Relaxed surfaces of BaSn7S8 (R3)

Miller indices refer to the conventional cell with roughly a = 8.5 Å, c = 21.3 Å. A slab's termination, or an adsorbate's site, needn't be the most stable one. Unless it was free, the lattice is the bulk crystal's, which may come from another functional.

A (01-12) slab (2 Ba, 16 S and 14 Sn atoms), relaxed in r2SCAN+rVV10 with the first 16 atoms held:
32
Lattice="8.7104 0 0 0 8.2808 0 0 0 25.5803" pbc="T T F"
S 6.652 2.615 10.713
S 2.322 6.554 10.678
Ba 8.446 0 11.013
Sn 0.037 4.21 11.213
Sn 4.228 8.21 11.225
Sn 4.473 4.14 11.264
S 1.744 2.335 11.559
S 6.014 6.338 11.686
S 4.563 3.468 13.895
Sn 2.377 2.017 14.043
Sn 2.31 6.335 14.145
S 0.102 7.672 14.059
Sn 6.814 2.037 14.157
Sn 6.748 6.174 14.259
S 5.265 0 14.643
S 0.994 4.14 14.699
Sn 1.848 6.252 8.136
S 8.244 7.572 8.093
Sn 6.126 2.234 8.155
S 3.909 3.581 8.339
S 0.386 4.145 8.629
Sn 6.25 6.205 8.623
S 4.776 0.047 8.672
Sn 1.984 2.111 8.731
S 7.159 2.229 16.681
S 2.747 6.572 16.702
Ba 4.499 3.862 16.999
Sn 0.511 8.144 16.963
S 2.087 1.881 17.221
Sn 0.381 3.854 17.209
S 6.541 6.096 17.184
Sn 4.949 8.02 17.208

A (0001) slab (2 Ba, 16 S and 14 Sn atoms), relaxed in r2SCAN+rVV10 with the first 16 atoms held:
32
Lattice="8.2808 0 0 -4.1404 7.1714 0 0 0 31.3848" pbc="T T F"
Ba 0 0 12.106
Sn -2.033 3.526 12.468
Sn 2.103 3.647 12.468
Sn -0.07 7.169 12.468
S 5.945 0.645 14.084
S 1.727 1.7 14.084
S 4.749 4.826 14.084
S 0 4.781 15.181
Sn 0.07 2.288 15.977
Sn -2.194 5.966 15.977
Sn 2.124 6.088 15.977
Sn 4.14 2.39 16.204
S 4.812 0.241 17.723
S 1.943 2.883 17.723
S 5.666 4.047 17.723
S 0 0 18.721
S 0 0 7.528
Sn 2.179 0.442 8.883
Sn 6.809 1.666 8.883
Sn 3.433 5.063 8.883
S 0.798 2.228 10.204
S -2.61 5.366 10.204
S 1.812 6.748 10.204
S 4.14 2.39 11.4
Sn 2.106 1.029 19.794
Sn 6.337 1.309 19.794
Ba 0 4.781 19.761
Sn 3.978 4.833 19.794
S 0.59 2.192 21.449
S -2.537 5.565 21.449
S 1.947 6.586 21.449
Sn 0 0 22.77

A (01-15) slab (3 Ba, 24 S and 21 Sn atoms), relaxed in r2SCAN+rVV10 with the first 21 atoms held:
48
Lattice="8.2808 0 0 4.1404 13.9954 0 0 0 29.1098" pbc="T T F"
Ba 8.281 11.199 11.492
Sn 1.946 4.314 11.694
S 10.007 13.68 12.297
S 4.812 6.456 12.433
S 5.945 12.78 12.846
S 8.281 6.77 13.41
Sn 4.211 1.172 13.608
Sn 6.244 8.378 13.635
Sn 8.281 1.377 13.748
Sn 10.388 8.275 13.698
S 1.526 3.583 14.184
S 8.889 10.226 14.402
S 6.083 2.589 14.789
Ba 4.14 5.075 15.223
S 4.14 10.758 15.362
Sn 10.227 12.184 15.425
Sn 6.264 12.289 15.362
Sn 8.211 5.261 15.533
S 5.867 7.556 16.028
S 0.672 0.332 16.164
S 10.086 6.655 16.577
S 8.258 8.587 7.616
Sn 6.881 10.776 7.839
Sn 10.45 9.694 8.507
S 9.117 11.915 8.677
S 4.191 12.719 9.637
Sn 6.3 0.333 9.88
Sn 7.627 7.578 9.94
S 6.004 9.732 10.087
Sn 2.017 0.233 10.438
S 8.835 2.17 10.813
S 9.793 8.626 10.843
S 4.168 2.935 11.588
Sn 4.287 11.129 11.712
Sn 6.227 4.436 12.044
S 4.161 0.582 16.845
Sn 8.242 9.284 17.146
Sn 2.272 2.342 17.322
Sn 4.27 9.129 17.373
Sn 6.236 2.009 17.555
S 9.93 11.48 17.913
S 6.188 10.623 18.205
S 4.691 3.864 18.271
Ba 4.282 13.137 18.96
Sn 8.177 13.138 19.015
S 1.976 1.569 19.711
S 5.806 0.66 20.096
Sn 4.171 2.694 20.539

A (2-1-13) slab (3 Ba, 24 S and 21 Sn atoms), relaxed in r2SCAN+rVV10 with the first 20 atoms held:
48
Lattice="8.7104 0 0 -4.7742 13.792 0 0 0 28.5556" pbc="T T F"
S 4.93 8.537 12.005
S 6.014 1.533 12.074
S -0.211 9.491 12.437
S 2.322 1.776 13.076
Sn 4.228 0.046 13.303
Sn 1.974 6.897 13.285
Ba 8.446 0.075 13.525
Sn 6.247 6.801 13.457
S 0.491 4.832 13.854
S -3.031 11.527 14.048
S 4.038 5.634 14.116
S 1.878 11.643 14.931
Sn -0.301 10.03 15.098
Sn 2.04 3.208 15.177
Sn 3.973 9.988 15.174
Sn 6.314 3.277 15.271
S 4.93 1.079 15.604
S 1.239 7.867 15.673
S -0.211 2.034 16.036
S -2.452 8.11 16.675
Sn 3.975 11.221 8.374
S -2.657 9.672 8.875
S 2.429 9.335 9.46
Sn 6.489 0.369 9.715
Sn 4.44 7.709 9.653
Ba -0.223 7.722 9.945
S 0.31 12.124 10.179
S 3.923 12.884 10.373
S 1.923 5.496 10.631
S 6.691 5.372 11.281
Sn -2.259 10.841 11.424
Sn 0.212 3.822 11.475
Sn 1.97 10.858 11.604
Sn 4.386 3.967 11.826
Sn -2.789 12.923 16.437
Sn -0.544 6.311 17.023
Ba 3.771 6.397 17.031
Sn 1.361 13.06 17.093
S 4.292 11.18 17.486
S 5.499 3.948 17.647
S -0.881 11.765 17.561
Sn 3.361 2.679 17.934
Sn 1.475 9.347 18.218
S 1.795 4.673 18.589
Sn -2.775 9.592 18.735
S -0.095 7.591 19.282
S 3.413 8.257 19.432
Sn 1.857 6.351 20.479
